Relaxed structures: In0.25Ga0.75Sb/Al0.5625Ga0.4375Sb on InP0.3125Sb0.6875(001)

Each layer is strained to the substrate's lattice, and an alloy is one quasirandom cell.

Bulk In0.25Ga0.75Sb, strained in its (001) plane (12 Ga, 4 In and 16 Sb atoms), relaxed in r2SCAN+rVV10:
32
Lattice="8.9463 0 0 0 8.9463 0 0 0 12.2189" pbc="T T T"
Ga 4.521 4.49 0.739
Ga 8.892 4.497 0.733
Ga 4.54 8.927 0.741
In 8.9 8.93 0.742
Sb 2.231 4.473 2.126
Sb 2.338 0.002 2.203
Sb 6.706 4.489 2.317
Sb 6.628 8.937 2.398
In 2.249 2.258 3.84
In 2.249 6.69 3.836
Ga 6.689 6.694 3.846
Ga 6.689 2.256 3.856
Sb 4.554 2.248 5.45
Sb 8.859 2.235 5.422
Sb 4.569 6.698 5.422
Sb 8.844 6.711 5.394
Ga 4.516 4.49 6.898
Ga 8.896 4.49 6.891
Ga 4.519 8.928 6.906
Ga 8.898 8.928 6.898
Sb 2.245 4.555 8.3
Sb 2.235 8.857 8.328
Sb 6.694 4.474 8.423
Sb 6.71 -0.001 8.451
In 2.255 2.248 9.907
Ga 6.691 2.254 9.91
Ga 2.258 6.688 9.895
Ga 6.698 6.692 9.907
Sb 8.844 2.328 11.433
Sb 8.938 6.626 11.353
Sb 4.494 6.707 11.429
Sb 4.577 2.235 11.509

Bulk Al0.5625Ga0.4375Sb, strained in its (001) plane (9 Al, 7 Ga and 16 Sb atoms), relaxed in r2SCAN+rVV10:
32
Lattice="8.9463 0 0 0 8.9463 0 0 0 11.9304" pbc="T T T"
Al 8.943 4.477 0.75
Ga 4.477 4.478 0.753
Al 4.477 8.943 0.753
Al 8.943 8.942 0.752
Sb 2.244 4.483 2.235
Sb 6.702 4.474 2.242
Sb 2.237 8.937 2.246
Sb 6.71 8.945 2.253
Al 2.24 2.243 3.731
Ga 6.707 2.243 3.73
Ga 2.239 6.703 3.732
Ga 6.707 6.703 3.731
Sb 4.484 2.246 5.222
Sb 8.936 2.248 5.219
Sb 4.474 6.7 5.215
Sb 8.945 6.699 5.212
Ga 4.477 4.477 6.705
Ga 8.942 4.477 6.705
Al 4.477 8.943 6.705
Al 8.942 8.943 6.705
Sb 2.238 0 8.198
Sb 2.237 4.474 8.187
Sb 6.709 4.482 8.194
Sb 6.708 8.936 8.205
Al 2.238 2.241 9.69
Al 6.709 2.24 9.692
Al 2.237 6.705 9.689
Ga 6.708 6.704 9.689
Sb 0 2.239 11.188
Sb 4.474 2.246 11.193
Sb 4.482 6.7 11.185
Sb 8.936 6.708 11.18

A superlattice of the two layers (13 Al, 28 Ga, 7 In and 48 Sb atoms), relaxed in r2SCAN:
96
Lattice="8.9463 0 0 0 8.9463 0 0 0 36.224" pbc="T T T"
Ga 8.899 4.477 0.747
In 8.903 0.005 0.755
Ga 4.512 4.473 0.755
Ga 4.531 8.945 0.757
Sb 2.23 4.472 2.148
Sb 2.334 0.004 2.224
Sb 6.706 4.469 2.319
Sb 6.626 0.007 2.401
In 2.245 6.691 3.847
Ga 6.687 6.692 3.836
In 2.245 2.258 3.857
Ga 6.687 2.256 3.874
Sb 8.856 2.236 5.434
Sb 4.571 6.697 5.422
Sb 8.837 6.71 5.395
Sb 4.552 2.249 5.46
Ga 4.515 4.492 6.902
Ga 8.892 4.492 6.895
Ga 4.518 8.926 6.906
Ga 8.893 8.926 6.9
Sb 2.242 4.555 8.302
Sb 2.232 8.856 8.325
Sb 6.692 4.475 8.423
Sb 6.707 8.945 8.449
In 2.252 2.245 9.905
Ga 6.69 2.253 9.904
Ga 2.254 6.69 9.889
Ga 6.696 6.693 9.901
Sb 8.935 6.629 11.345
Sb 8.839 2.324 11.429
Sb 4.491 6.709 11.417
Sb 4.577 2.234 11.501
Ga 4.518 4.493 12.941
Ga 8.888 4.499 12.938
Ga 4.538 8.924 12.947
In 8.897 8.927 12.961
Sb 2.23 4.476 14.321
Sb 2.342 -0.001 14.411
Sb 6.701 4.496 14.517
Sb 6.619 8.928 14.61
In 2.253 2.265 16.031
Ga 6.682 2.263 16.041
In 2.252 6.684 16.037
Ga 6.682 6.687 16.069
Sb 8.853 2.238 17.596
Sb 4.557 2.267 17.644
Sb 8.856 6.71 17.605
Sb 4.554 6.682 17.654
Al 4.505 0.001 19.107
Al 8.914 0 19.092
Ga 4.508 4.475 19.14
Al 8.918 4.474 19.088
Sb 6.714 0.002 20.63
Sb 2.236 4.477 20.559
Sb 6.716 4.473 20.629
Sb 2.233 8.941 20.559
Al 2.237 2.241 22.062
Ga 6.713 2.244 22.1
Ga 2.238 6.702 22.056
Ga 6.713 6.704 22.097
Sb 0.001 2.246 23.567
Sb 4.476 2.246 23.564
Sb 0.011 6.702 23.558
Sb 4.467 6.703 23.555
Ga 0.004 4.479 25.044
Ga 4.474 4.479 25.043
Al 0.004 8.944 25.047
Al 4.474 8.944 25.045
Sb 2.24 0.001 26.535
Sb 2.238 4.474 26.528
Sb 6.713 4.481 26.527
Sb 6.712 8.935 26.536
Al 2.238 2.239 28.02
Al 6.713 2.236 28.023
Al 2.237 6.708 28.018
Ga 6.712 6.703 28.019
Sb 0.006 2.236 29.52
Sb 4.473 2.239 29.51
Sb 4.482 6.709 29.501
Sb 8.941 6.71 29.511
Al 0.007 4.478 31.005
Ga 4.478 4.48 30.973
Al 0.004 8.941 31.016
Al 4.474 8.943 31.01
Sb 6.709 0 32.499
Sb 2.271 4.481 32.479
Sb 6.685 4.473 32.456
Sb 2.241 8.934 32.521
Ga 6.69 6.689 33.95
Al 2.261 2.253 33.993
Ga 6.689 2.258 33.953
Ga 2.262 6.687 33.995
Sb 8.917 2.332 35.406
Sb 8.924 6.621 35.406
Sb 4.508 2.237 35.493
Sb 4.504 6.707 35.492
